Relaxed point defects in CsLuO2 (P63/mmc)

Each is one defect in a periodic cell, named by the atoms that it adds and removes. Nearby atoms may have rearranged, and its site needn't be the most stable one. Unless it was free, the lattice is the bulk crystal's, which may come from another functional.

One O vacancy (Cs18Lu18O35, charge +2), relaxed in r2SCAN:
71
Lattice="10.3872 0 0 5.1936 8.9956 0 0 0 13.6005" pbc="T T T"
Lu 5.196 2.984 0.011
Lu 6.941 6.005 0.013
Lu 10.39 5.998 0.027
Lu 13.839 6.004 0.01
Lu 8.661 8.994 0.028
Lu 12.119 8.993 0.026
O 3.452 2.038 1.096
O 6.939 2.038 1.095
O 5.195 4.997 1.061
O 8.629 4.968 1.094
O 12.149 4.967 1.096
O 6.887 7.986 1.095
O 10.389 7.995 1.124
O 13.892 7.987 1.096
Cs 5.2 1.005 3.42
Cs 3.478 4.006 3.406
Cs 6.923 4.007 3.407
Cs 5.201 6.993 3.407
Cs 8.663 7.004 3.424
Cs 12.126 7.003 3.421
Cs 1.757 0.993 3.523
Cs 8.645 0.994 3.524
Cs 10.393 4.024 3.522
O 3.454 1.987 5.676
O 6.936 1.986 5.677
O 10.388 1.998 5.666
O 5.195 4.997 5.684
O 8.671 4.993 5.677
O 12.105 4.994 5.676
O 6.929 8.009 5.677
O 10.388 7.995 5.696
O 13.845 8.009 5.677
Lu 0.002 -0.001 6.807
Lu 1.733 2.998 6.807
Lu 5.196 3.001 6.777
Lu 8.658 2.998 6.807
Lu 3.466 5.996 6.777
Lu 6.925 5.996 6.778
Lu 10.389 6.007 6.802
Lu 8.666 8.991 6.801
Lu 12.111 8.99 6.802
O 1.73 1.002 7.911
O 5.195 1.009 7.906
O 8.661 1.001 7.911
O 3.461 3.996 7.892
O 6.93 3.996 7.893
O 10.389 3.995 7.911
O 5.195 7.001 7.893
O 8.651 6.993 7.905
O 12.128 6.991 7.906
Cs 3.46 1.983 10.121
Cs 6.918 1.985 10.12
Cs 5.19 4.994 10.143
Cs 8.659 5.001 10.121
Cs 12.105 5 10.121
Cs 6.931 7.993 10.122
Cs 13.835 7.993 10.122
Cs 10.382 1.995 10.242
Cs 10.384 7.992 10.253
O 3.486 4.01 12.438
O 6.905 4.011 12.439
O 5.196 6.973 12.439
O 5.196 0.996 12.526
O 8.662 6.998 12.525
O 12.118 6.998 12.526
O 1.652 1.048 12.637
O 8.738 1.045 12.634
O 10.39 3.901 12.638
Lu 1.913 3.102 13.479
Lu 8.478 3.101 13.478
Lu 5.196 8.789 13.479

One O vacancy (Cs18Lu18O35, charge +1, atomic moments summing to 0.3 μB), relaxed in r2SCAN:
71
Lattice="10.3872 0 0 5.1936 8.9956 0 0 0 13.6005" pbc="T T T"
Lu 3.465 0 0.009
Lu 6.927 0 0.01
Lu 5.195 2.985 0.002
Lu 6.939 6.004 0.003
Lu 10.39 5.997 0.009
Lu 13.839 6.003 0.002
O 3.47 2.018 1.096
O 6.92 2.019 1.096
O 5.195 4.998 1.072
O 8.634 4.993 1.09
O 12.14 4.993 1.095
O 6.91 7.977 1.09
O 10.388 7.995 1.113
O 13.866 7.98 1.095
Cs 5.2 1.004 3.404
Cs 3.472 4.004 3.393
Cs 6.929 4.004 3.393
Cs 5.2 6.998 3.393
Cs 8.664 7.001 3.41
Cs 12.125 7.001 3.406
Cs 1.754 0.995 3.488
Cs 8.647 0.994 3.488
Cs 10.394 4.022 3.489
O 3.46 1.997 5.689
O 6.93 1.997 5.69
O 10.389 1.999 5.688
O 5.195 4.997 5.688
O 8.661 4.995 5.689
O 12.117 4.995 5.689
O 6.926 8 5.689
O 10.389 7.996 5.693
O 13.851 8 5.69
Lu 1.735 2.999 6.808
Lu 5.196 3.001 6.787
Lu 8.657 2.999 6.808
Lu 3.467 5.996 6.787
Lu 6.925 5.996 6.787
Lu 10.39 6.004 6.802
Lu 5.196 8.995 6.808
Lu 8.664 8.993 6.802
Lu 12.115 8.992 6.802
O 1.735 1 7.912
O 5.196 1.004 7.908
O 8.658 1 7.913
O 3.464 3.998 7.907
O 6.929 3.998 7.908
O 10.39 4 7.913
O 5.196 6.998 7.907
O 8.656 6.995 7.907
O 12.124 6.995 7.908
Cs 3.46 1.986 10.148
Cs 6.92 1.986 10.148
Cs 8.66 5 10.147
Cs 12.108 5 10.147
Cs 6.93 7.994 10.147
Cs 13.837 7.995 10.148
Cs 10.384 1.995 10.239
Cs 5.19 4.994 10.174
Cs 10.384 7.992 10.24
O 5.196 0.995 12.502
O 3.463 3.996 12.467
O 6.925 3.993 12.463
O 5.191 6.996 12.462
O 8.661 6.998 12.5
O 12.117 6.999 12.501
O 1.686 1.027 12.566
O 8.704 1.026 12.564
O 10.389 3.943 12.566
Lu 1.843 3.062 13.526
Lu 8.546 3.063 13.524
Lu 5.195 8.865 13.523

One Cs vacancy (Cs17Lu18O36, charge -1), relaxed in r2SCAN:
71
Lattice="10.3872 0 0 5.1936 8.9956 0 0 0 13.6005" pbc="T T T"
Lu 6.926 0.001 0.006
Lu 10.391 5.996 0.006
Lu 8.659 8.994 0.005
O 3.469 2.004 1.117
O 6.919 2.004 1.118
O 10.389 1.999 1.113
O 5.194 4.997 1.104
O 8.65 4.999 1.117
O 12.127 5.001 1.117
O 6.926 7.987 1.118
O 10.388 7.995 1.128
O 13.852 7.987 1.118
Cs 1.736 1.005 3.395
Cs 5.197 1.006 3.396
Cs 8.66 1.005 3.396
Cs 3.466 4.004 3.397
Cs 6.929 4.003 3.395
Cs 10.392 4.002 3.396
Cs 5.199 7.001 3.396
Cs 8.658 7 3.396
Cs 12.125 7.001 3.396
O 3.466 2.006 5.676
O 6.915 2.008 5.674
O 10.384 2.001 5.679
O 5.191 5 5.688
O 8.645 5.003 5.675
O 12.123 5.003 5.676
O 6.922 7.99 5.674
O 10.383 7.998 5.665
O 13.847 7.989 5.674
Lu 3.46 0.003 6.788
Lu 6.922 0.005 6.786
Lu 10.384 0.016 6.816
Lu 5.192 2.998 6.799
Lu 8.667 2.995 6.817
Lu 12.104 2.994 6.817
Lu 6.927 6.002 6.798
Lu 10.385 6.001 6.786
Lu 13.844 6.003 6.8
O 1.751 0.989 7.857
O 5.192 1 7.897
O 8.632 0.989 7.855
O 3.458 4 7.901
O 6.925 4.001 7.9
O 10.385 4.028 7.857
O 5.192 7.002 7.9
O 8.657 7.002 7.898
O 12.113 7.003 7.896
Cs 3.356 1.989 10.197
Cs 7.027 1.996 10.196
Cs 8.71 4.906 10.196
Cs 12.054 4.906 10.197
Cs 5.19 4.995 10.198
Cs 10.381 7.995 10.197
Cs 6.872 8.086 10.197
Cs 13.896 8.083 10.196
O 1.755 0.985 12.536
O 5.197 0.996 12.497
O 8.635 0.985 12.537
O 3.463 3.997 12.493
O 6.928 3.997 12.494
O 10.388 4.024 12.536
O 5.196 6.997 12.494
O 8.66 6.998 12.496
O 12.117 6.998 12.497
Lu 10.387 0.015 13.575
Lu 5.195 2.993 13.594
Lu 8.67 2.993 13.575
Lu 12.108 2.99 13.574
Lu 6.93 6 13.596
Lu 13.848 5.999 13.595

One Lu vacancy (Cs18Lu17O36, charge -3), relaxed in r2SCAN:
71
Lattice="10.3872 0 0 5.1936 8.9956 0 0 0 13.6005" pbc="T T T"
Lu 1.714 2.955 0.001
Lu 10.391 5.996 0.023
Lu 8.613 8.993 0
O 8.669 5.003 1.093
O 12.112 5.003 1.094
O 10.39 7.985 1.092
O 3.475 2.004 1.165
O 6.918 2.003 1.16
O 10.39 2.329 1.249
O 5.196 4.986 1.16
O 7.212 7.83 1.249
O 13.564 7.829 1.246
Cs 1.717 0.992 3.215
Cs 8.694 0.988 3.182
Cs 5.202 7.039 3.179
Cs 5.205 0.991 3.359
Cs 3.46 4.012 3.359
Cs 6.944 4.009 3.362
Cs 10.395 4.034 3.394
Cs 8.692 6.987 3.395
Cs 12.098 6.988 3.396
O 3.46 1.997 5.681
O 6.926 1.998 5.681
O 10.387 2.001 5.7
O 5.193 4.998 5.68
O 8.655 4.996 5.718
O 12.118 4.996 5.719
O 6.926 7.995 5.699
O 10.386 7.997 5.719
O 13.848 7.995 5.699
Lu 0 0 6.798
Lu 6.937 0 6.796
Lu 1.724 2.988 6.799
Lu 5.194 2.999 6.785
Lu 8.662 2.987 6.798
Lu 3.468 6.007 6.796
Lu 6.918 6.008 6.798
Lu 10.387 5.997 6.81
Lu 8.643 8.995 6.8
O 1.733 1.001 7.897
O 5.194 0.999 7.876
O 8.654 1 7.896
O 3.462 3.999 7.876
O 6.926 3.999 7.878
O 10.387 3.997 7.916
O 5.193 6.995 7.895
O 8.655 6.997 7.915
O 12.121 6.998 7.914
Cs 3.483 2.008 10.197
Cs 6.891 2.008 10.201
Cs 5.186 4.963 10.2
Cs 8.637 4.987 10.232
Cs 12.123 4.984 10.236
Cs 10.376 8.005 10.235
Cs 10.38 1.955 10.416
Cs 6.886 8.007 10.416
Cs 13.866 8.003 10.375
O 2.022 1.165 12.348
O 8.373 1.165 12.345
O 5.196 6.666 12.346
O 10.39 4.008 12.433
O 8.668 6.992 12.433
O 12.112 6.991 12.428
O 5.195 1.009 12.501
O 3.474 3.991 12.501
O 6.918 3.992 12.5
Lu 6.974 0 13.594
Lu 5.197 2.998 13.569
Lu 8.684 2.959 13.598
Lu 3.485 6.038 13.594
Lu 6.904 6.036 13.597

One Lu vacancy (Cs18Lu17O36, charge -2, atomic moments summing to 0.9 μB), relaxed in r2SCAN:
71
Lattice="10.3872 0 0 5.1936 8.9956 0 0 0 13.6005" pbc="T T T"
Lu 8.676 2.977 0.004
Lu 12.101 2.976 0.011
Lu 10.392 6.001 0.009
Lu 8.63 8.993 0.002
O 5.195 4.989 1.149
O 8.665 5.007 1.091
O 12.118 5.009 1.091
O 10.392 7.99 1.09
O 3.469 2 1.158
O 6.921 2.001 1.153
O 10.386 2.33 1.242
O 7.21 7.829 1.237
O 13.569 7.832 1.23
Cs 8.692 0.991 3.225
Cs 5.201 7.035 3.22
Cs 1.715 0.993 3.251
Cs 5.205 0.992 3.376
Cs 3.46 4.012 3.375
Cs 6.945 4.011 3.378
Cs 10.396 4.036 3.419
Cs 8.691 6.989 3.42
Cs 12.103 6.992 3.417
O 3.458 1.996 5.679
O 6.928 1.997 5.679
O 10.388 2 5.696
O 5.194 5 5.678
O 8.657 4.998 5.714
O 12.118 4.998 5.715
O 6.927 7.995 5.696
O 10.387 7.993 5.715
O 13.849 7.995 5.695
Lu 0.001 0 6.798
Lu 3.452 -0.001 6.8
Lu 6.937 0 6.795
Lu 1.726 2.989 6.799
Lu 5.194 2.999 6.779
Lu 8.663 2.989 6.798
Lu 3.469 6.006 6.796
Lu 6.92 6.006 6.798
Lu 10.388 5.996 6.815
O 1.734 1.001 7.9
O 5.195 1.002 7.88
O 8.655 1 7.899
O 3.465 3.997 7.88
O 6.925 3.997 7.88
O 10.388 3.995 7.917
O 5.194 6.995 7.899
O 8.654 6.998 7.916
O 12.124 6.999 7.916
Cs 3.481 2.004 10.178
Cs 6.893 2.006 10.176
Cs 5.187 4.961 10.175
Cs 8.637 4.984 10.216
Cs 12.123 4.984 10.219
Cs 10.379 8.003 10.218
Cs 13.868 8.003 10.34
Cs 10.377 1.959 10.376
Cs 6.889 8.002 10.371
O 2.014 1.161 12.366
O 8.371 1.166 12.357
O 10.39 4.007 12.444
O 5.197 6.665 12.353
O 8.664 6.994 12.441
O 12.115 6.994 12.435
O 5.192 1.004 12.504
O 3.466 3.987 12.504
O 6.918 3.988 12.502
Lu 6.954 0.002 13.592
Lu 5.193 2.993 13.585
Lu 3.482 6.018 13.585
Lu 6.909 6.017 13.589

One interstitial O atom (Cs18Lu18O37, charge -2), loosely relaxed in r2SCAN:
73
Lattice="10.3872 0 0 5.1936 8.9956 0 0 0 13.6005" pbc="T T T"
Lu 3.475 0.031 0.384
O 3.461 2.26 0.98
O 6.731 7.911 1.006
O 10.591 7.9 0.987
O 6.958 2.042 1.065
O 10.36 2.047 1.07
O 5.193 5.019 1.082
O 8.661 4.985 1.073
O 12.121 5.021 1.078
O 13.85 8.019 1.084
O 3.494 0.049 2.445
Cs 3.459 3.984 3.322
Cs 5.194 7.016 3.328
Cs 12.089 7.03 3.325
Cs 8.663 1.021 3.368
Cs 6.92 4.028 3.375
Cs 10.399 4.024 3.381
Cs 1.596 1.077 3.525
Cs 5.341 1.106 3.535
Cs 8.634 6.882 3.522
O 5.212 5.018 5.714
O 12.108 5.018 5.717
O 13.851 8.043 5.713
O 3.466 2.043 5.778
O 6.957 2.045 5.816
O 10.358 2.049 5.811
O 8.658 4.989 5.806
O 6.912 8.015 5.776
O 10.403 8.016 5.775
Lu 3.464 0.026 6.834
Lu 6.929 0.026 6.849
Lu 10.389 0.025 6.847
Lu 12.123 3.029 6.849
Lu 6.925 6.028 6.85
Lu 10.391 6.026 6.846
Lu 13.856 6.028 6.782
Lu 5.196 3.034 6.851
Lu 8.654 3.028 6.866
O 3.465 4.051 7.929
O 5.18 7.017 7.932
O 12.14 7.013 7.928
O 1.736 1.028 7.954
O 5.193 1.028 7.955
O 8.662 1.003 7.975
O 6.907 4.044 7.98
O 10.41 4.039 7.973
O 8.66 7.026 7.957
Cs 6.918 2.016 10.21
Cs 10.39 2.02 10.212
Cs 5.186 5.018 10.184
Cs 8.658 5.022 10.214
Cs 12.117 5.016 10.181
Cs 13.845 8.017 10.184
Cs 3.462 2.013 10.303
Cs 6.937 8.025 10.304
Cs 10.378 8.023 10.306
O 8.658 1.032 12.42
O 6.934 4.023 12.421
O 10.382 4.02 12.417
O 3.467 4.077 12.391
O 5.161 7.003 12.404
O 12.167 6.995 12.394
O 1.698 1.04 12.51
O 5.23 1.042 12.505
O 8.655 6.979 12.509
Lu 5.197 3.028 13.547
Lu 12.114 3.027 13.548
Lu 13.849 6.022 13.549
Lu 6.932 0.023 13.55
Lu 10.382 0.026 13.553
Lu 8.657 3.022 13.561
Lu 6.925 6.019 13.558
Lu 10.389 6.015 13.554

One interstitial O atom (Cs18Lu18O37, charge -1, atomic moments summing to 0.9 μB), relaxed in r2SCAN:
73
Lattice="10.3872 0 0 5.1936 8.9956 0 0 0 13.6005" pbc="T T T"
Lu 5.146 3.057 -0.001
Lu 6.878 6.058 0.001
Lu 3.423 0.057 0.091
O 3.391 2.25 1.049
O 10.614 7.906 1.04
O 6.918 2.058 1.089
O 10.343 2.057 1.084
O 5.158 5.049 1.106
O 8.629 5.02 1.095
O 12.085 5.041 1.085
O 6.689 7.982 1.051
O 13.821 8.05 1.082
O 9.012 8.797 2.114
Cs 1.799 0.988 3.336
Cs 8.699 1.023 3.396
Cs 3.454 4.045 3.367
Cs 6.93 4.017 3.354
Cs 10.418 3.993 3.394
Cs 5.172 7.031 3.356
Cs 12.057 7.065 3.357
Cs 5.317 1.16 3.608
Cs 8.607 6.856 3.642
O 10.401 2.014 5.734
O 5.229 5.002 5.72
O 12.126 5.01 5.716
O 13.862 8.02 5.716
O 3.488 2.016 5.758
O 6.981 2.02 5.803
O 8.686 4.967 5.807
O 6.943 8 5.763
O 10.407 8.007 5.77
Lu 0.024 0.011 6.819
Lu 1.755 3.008 6.818
Lu 3.483 6.01 6.802
Lu 3.482 0.015 6.854
Lu 6.953 0.009 6.854
Lu 5.217 3.02 6.854
Lu 8.684 3.003 6.858
Lu 6.94 6.001 6.858
Lu 10.415 6.001 6.856
O 1.746 1.017 7.942
O 3.482 4.024 7.926
O 5.203 7.004 7.928
O 12.152 7.001 7.939
O 5.213 1.015 7.96
O 8.689 0.991 7.964
O 6.933 4.017 7.974
O 10.432 4.008 7.963
O 8.676 7.01 7.961
Cs 3.451 2.023 10.247
Cs 6.908 2.026 10.225
Cs 10.378 2.024 10.209
Cs 5.178 5.027 10.222
Cs 8.64 5.028 10.23
Cs 12.112 5.025 10.193
Cs 6.917 8.024 10.248
Cs 13.839 8.015 10.189
Cs 10.372 8.024 10.274
O 8.616 1.066 12.44
O 3.437 4.078 12.431
O 10.339 4.051 12.443
O 5.14 7.025 12.429
O 12.113 7.03 12.435
O 5.154 1.046 12.529
O 1.695 1.052 12.496
O 6.892 4.051 12.469
O 8.625 7.057 12.536
Lu 10.344 0.047 13.563
Lu 6.929 0.068 13.569
Lu 8.618 3.054 13.584
Lu 12.084 3.059 13.567
Lu 10.357 6.009 13.58
Lu 13.81 6.051 13.568

One interstitial Cs atom (Cs19Lu18O36, charge +1), loosely relaxed in r2SCAN:
73
Lattice="10.3872 0 0 5.1936 8.9956 0 0 0 13.6005" pbc="T T T"
O 13.633 7.852 0.695
O 10.409 1.999 0.931
O 6.918 8.007 0.937
O 6.945 1.943 1.007
O 5.16 5.019 1.001
O 8.656 4.991 1.036
O 12.135 4.972 1.038
O 10.382 8.006 1.042
O 3.474 1.995 1.067
Cs 15.097 8.773 2.273
Cs 6.961 4.033 2.928
Cs 5.27 1.024 3.264
Cs 3.523 4.043 3.27
Cs 10.474 4.046 3.298
Cs 8.742 7.037 3.309
Cs 12.272 7.083 3.394
Cs 1.983 1.129 3.747
Cs 8.456 1.522 4.223
Cs 5.513 6.601 4.17
O 8.615 4.969 5.72
O 12.145 5.009 5.695
O 10.409 8.015 5.696
O 13.886 8.023 5.727
O 3.494 2.022 5.818
O 10.46 2.024 5.807
O 6.977 8.036 5.804
O 6.804 2.024 5.974
O 5.163 4.898 5.95
Lu 10.397 6.003 6.774
Lu 0.028 0.017 6.904
Lu 5.144 2.98 6.943
Lu 12.131 3.032 6.87
Lu 13.815 5.975 6.903
Lu 8.689 8.993 6.867
Lu 12.075 8.979 6.912
Lu 8.65 3.076 6.977
Lu 6.985 5.959 6.964
O 8.674 1.005 7.944
O 10.384 4.043 7.931
O 5.205 7.011 7.942
O 8.693 6.975 7.925
O 12.097 6.984 7.923
O 5.181 0.928 8.018
O 1.75 1.01 7.959
O 3.396 4.033 8.015
O 6.991 4.041 8.057
Cs 10.392 2.024 10.111
Cs 6.956 7.976 10.103
Cs 13.818 7.974 10.117
Cs 3.451 1.987 10.195
Cs 6.914 1.99 10.206
Cs 5.188 4.985 10.202
Cs 12.086 4.977 10.192
Cs 10.357 7.974 10.195
Cs 8.664 5.005 10.282
O 1.769 1.008 12.342
O 8.667 1.017 12.334
O 12.014 6.929 12.329
O 5.225 6.976 12.324
O 5.145 1.015 12.413
O 3.464 3.93 12.407
O 10.391 3.99 12.444
O 6.92 3.986 12.453
O 8.655 6.992 12.453
Lu 0.064 0.012 13.12
Lu 13.805 5.925 13.44
Lu 12.047 8.973 13.441
Lu 1.737 2.988 13.546
Lu 5.179 2.978 13.5
Lu 8.674 2.973 13.504
Lu 6.914 6.011 13.506
Lu 10.386 5.984 13.529
Lu 8.658 8.986 13.55

One interstitial Lu atom (Cs18Lu19O36, charge +3), loosely relaxed in r2SCAN:
73
Lattice="10.3872 0 0 5.1936 8.9956 0 0 0 13.6005" pbc="T T T"
O 12.118 4.979 1.031
O 10.372 8.004 1.031
O 13.866 8.003 1.031
O 3.486 2.007 1.123
O 6.926 1.997 1.064
O 10.372 2.017 1.125
O 5.194 4.995 1.064
O 8.656 4.997 1.063
O 6.919 7.97 1.124
Lu 1.733 0.998 1.413
Cs 5.203 1.002 3.427
Cs 8.658 1.002 3.427
Cs 3.468 4.003 3.428
Cs 6.93 4 3.438
Cs 10.391 4.003 3.431
Cs 5.195 6.997 3.429
Cs 8.663 7 3.43
Cs 12.124 7.002 3.436
Cs 1.735 1.003 4.219
O 6.924 2 5.69
O 5.195 4.995 5.69
O 8.653 4.996 5.688
O 12.118 4.975 5.695
O 10.368 8.005 5.695
O 13.867 8.005 5.696
O 3.476 2.005 5.775
O 10.373 2.003 5.777
O 6.922 7.981 5.777
Lu 6.925 0.004 6.782
Lu 5.213 3.009 6.809
Lu 8.637 3.009 6.808
Lu 3.466 5.993 6.783
Lu 6.925 5.975 6.808
Lu 10.384 5.994 6.782
Lu 12.118 3.054 6.909
Lu 8.705 8.967 6.909
Lu 15.531 8.966 6.909
O 5.209 0.996 7.931
O 8.64 0.997 7.932
O 3.468 4.012 7.931
O 6.925 3.997 7.906
O 10.382 4.013 7.931
O 5.184 6.984 7.932
O 8.667 6.984 7.93
O 12.118 6.996 7.881
O 1.732 1 7.955
Cs 3.47 2 10.12
Cs 10.371 2 10.122
Cs 12.114 5.023 10.089
Cs 6.92 7.977 10.121
Cs 10.408 7.975 10.089
Cs 13.82 7.976 10.09
Cs 6.92 2.002 10.153
Cs 5.197 4.989 10.153
Cs 8.644 4.99 10.152
O 5.237 1.011 12.429
O 8.617 1.013 12.431
O 3.495 4.024 12.43
O 10.356 4.028 12.428
O 5.185 6.951 12.427
O 8.667 6.953 12.429
O 6.926 3.996 12.507
O 12.12 6.995 12.5
O 1.731 0.997 12.804
Lu 12.116 3.277 13.312
Lu 8.9 8.856 13.31
Lu 15.341 8.851 13.311
Lu 5.242 3.024 13.585
Lu 8.609 3.024 13.587
Lu 6.925 5.939 13.586
Lu 3.463 5.993 13.58
Lu 10.385 5.995 13.581
Lu 12.121 8.994 13.581

O in place of one Cs atom (Cs17Lu18O37, charge -1), loosely relaxed in r2SCAN:
72
Lattice="10.3872 0 0 5.1936 8.9956 0 0 0 13.6005" pbc="T T T"
Lu 3.464 0.004 0.022
Lu 6.927 0.01 0.035
Lu 10.392 0.023 0.007
Lu 5.195 3.003 0.021
Lu 8.672 2.994 0.003
Lu 3.467 6.006 0.022
Lu 6.937 6.002 0.014
Lu 10.391 6.001 0.013
O 3.468 2.007 1.142
O 6.917 2.014 1.15
O 10.395 2.007 1.144
O 5.202 5.003 1.128
O 8.656 5.012 1.144
O 12.127 5.006 1.136
O 6.929 7.989 1.148
O 13.855 7.99 1.148
O 10.385 7.995 1.153
Cs 1.74 1.004 3.404
Cs 5.206 1.017 3.378
Cs 3.476 4.016 3.416
Cs 6.951 3.996 3.435
Cs 10.395 4.002 3.415
Cs 5.197 7.01 3.416
Cs 8.665 7.008 3.399
Cs 12.143 6.996 3.372
Cs 8.674 1.015 3.469
O 10.4 8.017 5.629
O 3.485 2.027 5.678
O 6.948 2.007 5.719
O 5.216 5.007 5.7
O 8.667 4.982 5.715
O 12.162 5.003 5.665
O 6.907 8.001 5.699
O 13.871 8.011 5.704
O 10.375 1.99 5.762
Lu 12.043 8.956 6.726
Lu 3.477 0.016 6.786
Lu 5.219 3.005 6.808
Lu 3.479 6.02 6.804
Lu 6.944 5.991 6.823
Lu 10.409 6.003 6.776
Lu 0.085 0.013 6.863
Lu 1.75 3.013 6.852
Lu 8.719 3.033 6.907
O 8.519 0.796 7.907
O 1.834 0.982 7.861
O 5.193 0.986 7.882
O 3.483 4.011 7.914
O 6.932 4.011 7.927
O 10.476 4.131 7.856
O 5.222 7.007 7.923
O 8.679 7.009 7.882
O 12.117 7.012 7.875
O 9.338 1.764 8.705
Cs 3.316 2.016 10.214
Cs 6.916 1.977 10.243
Cs 8.766 4.814 10.208
Cs 12.102 4.945 10.202
Cs 5.192 5.01 10.215
Cs 10.381 7.971 10.182
Cs 6.9 8.065 10.227
Cs 13.92 8.135 10.266
O 5.189 0.996 12.533
O 3.467 4.006 12.519
O 6.927 4 12.523
O 5.2 7.006 12.524
O 8.662 7.001 12.514
O 12.126 7.011 12.524
O 1.756 0.986 12.561
O 8.631 0.992 12.583
O 10.395 4.028 12.564
Lu 12.108 2.998 13.593

O in place of one Cs atom (Cs17Lu18O37, charge -3), relaxed in r2SCAN:
72
Lattice="10.3872 0 0 5.1936 8.9956 0 0 0 13.6005" pbc="T T T"
Lu 5.093 2.944 0.022
Lu 13.751 5.935 0.022
Lu 6.87 5.966 0.012
Lu 12.054 8.958 0.044
Lu 8.55 2.95 0.061
Lu 10.326 5.999 0.105
Lu 8.627 8.943 0.104
Lu 15.485 8.927 0.062
O 10.256 1.923 1.089
O 5.116 4.952 1.128
O 3.558 1.886 1.192
O 6.843 1.959 1.175
O 8.511 4.991 1.238
O 12.068 5.138 1.194
O 6.846 7.873 1.238
O 13.774 7.944 1.176
O 10.356 7.978 1.231
Cs 1.711 1.004 3.258
Cs 3.418 3.973 3.266
Cs 10.383 3.981 3.261
Cs 5.188 0.993 3.407
Cs 8.644 0.993 3.406
Cs 6.888 3.993 3.405
Cs 5.169 6.971 3.405
Cs 8.632 6.986 3.431
Cs 12.109 6.999 3.407
O 3.509 2.017 5.617
O 6.954 2.013 5.647
O 10.394 2.003 5.627
O 8.648 5.014 5.645
O 12.158 5.03 5.618
O 6.936 7.981 5.645
O 10.411 8.01 5.634
O 13.878 8.016 5.647
O 5.228 5.018 5.66
Lu 3.486 0.016 6.741
Lu 5.222 3.017 6.745
Lu 3.493 6.015 6.746
Lu 10.412 6.01 6.742
Lu 0.024 0.027 6.779
Lu 6.946 0.012 6.773
Lu 1.746 3.008 6.75
Lu 8.691 3.006 6.778
Lu 6.963 6.019 6.813
O 1.795 1.014 7.732
O 10.431 4.046 7.732
O 5.224 1 7.83
O 8.661 1.003 7.842
O 3.51 4.027 7.809
O 8.685 7.014 7.843
O 12.134 7.023 7.831
O 6.951 3.988 7.865
O 5.199 7.025 7.866
Cs 3.584 2.152 10.096
Cs 12.311 5.026 10.097
Cs 6.948 1.905 10.229
Cs 5.503 5.176 10.222
Cs 13.784 8.063 10.23
Cs 9.106 4.39 10.255
Cs 10.141 7.851 10.272
Cs 6.634 8.68 10.255
O 11.517 2.651 10.882
O 5.144 0.926 12.522
O 6.857 3.939 12.526
O 3.437 3.983 12.507
O 5.108 6.966 12.527
O 12.031 6.991 12.521
O 8.546 0.935 12.564
O 8.595 6.962 12.577
O 1.712 0.725 12.745
O 10.142 4.119 12.744
Lu 11.887 2.864 12.937

O in place of one Cs atom (Cs17Lu18O37, charge -2, atomic moments summing to 0.9 μB), loosely relaxed in r2SCAN:
72
Lattice="10.3872 0 0 5.1936 8.9956 0 0 0 13.6005" pbc="T T T"
Lu 5.133 2.98 0.001
Lu 6.89 5.999 0.009
Lu 13.787 5.963 -0.001
Lu 12.085 8.988 0.035
Lu 10.352 6.007 0.06
Lu 8.663 8.962 0.072
O 10.349 1.993 1.042
O 3.453 1.979 1.098
O 6.875 2.005 1.146
O 5.148 4.982 1.114
O 12.084 5.008 1.097
O 8.567 5 1.181
O 6.877 7.943 1.182
O 10.373 7.998 1.211
O 13.816 7.966 1.152
Cs 1.711 1.005 3.304
Cs 3.439 3.993 3.295
Cs 10.379 3.99 3.309
Cs 5.185 1.01 3.401
Cs 8.651 1 3.393
Cs 6.899 3.993 3.393
Cs 5.17 6.985 3.398
Cs 8.64 6.988 3.421
Cs 12.116 6.985 3.397
O 3.483 2.005 5.633
O 6.929 2.002 5.648
O 10.383 1.996 5.646
O 12.132 5.004 5.641
O 6.927 7.971 5.648
O 10.399 7.99 5.633
O 13.855 7.984 5.646
O 5.205 4.999 5.671
O 8.644 5.001 5.656
Lu 0.009 0.013 6.789
Lu 1.728 2.983 6.777
Lu 5.205 2.997 6.766
Lu 8.679 2.996 6.798
Lu 3.466 5.99 6.773
Lu 6.938 6.004 6.8
Lu 10.397 5.992 6.759
Lu 8.666 8.994 6.75
Lu 12.127 8.991 6.769
O 1.774 0.985 7.774
O 5.213 0.987 7.844
O 8.643 0.978 7.823
O 10.39 4.029 7.8
O 3.474 3.997 7.854
O 6.93 3.993 7.883
O 5.192 7.003 7.876
O 8.671 7.007 7.87
O 12.122 6.997 7.863
Cs 3.534 2.027 10.148
Cs 7.115 1.982 10.199
Cs 12.04 4.82 10.163
Cs 8.704 4.953 10.231
Cs 5.22 5.055 10.204
Cs 10.372 7.984 10.227
Cs 13.839 8.038 10.202
Cs 6.804 8.295 10.213
O 11.43 2.319 11.196
O 5.179 0.962 12.525
O 3.463 4.011 12.478
O 6.879 3.994 12.493
O 5.147 6.987 12.502
O 8.627 6.997 12.538
O 12.069 7.008 12.519
O 1.777 0.774 12.643
O 8.564 0.952 12.571
O 10.21 4.158 12.602
Lu 11.976 2.927 13.28
Lu 8.606 2.997 13.583
Lu 15.514 8.971 13.596
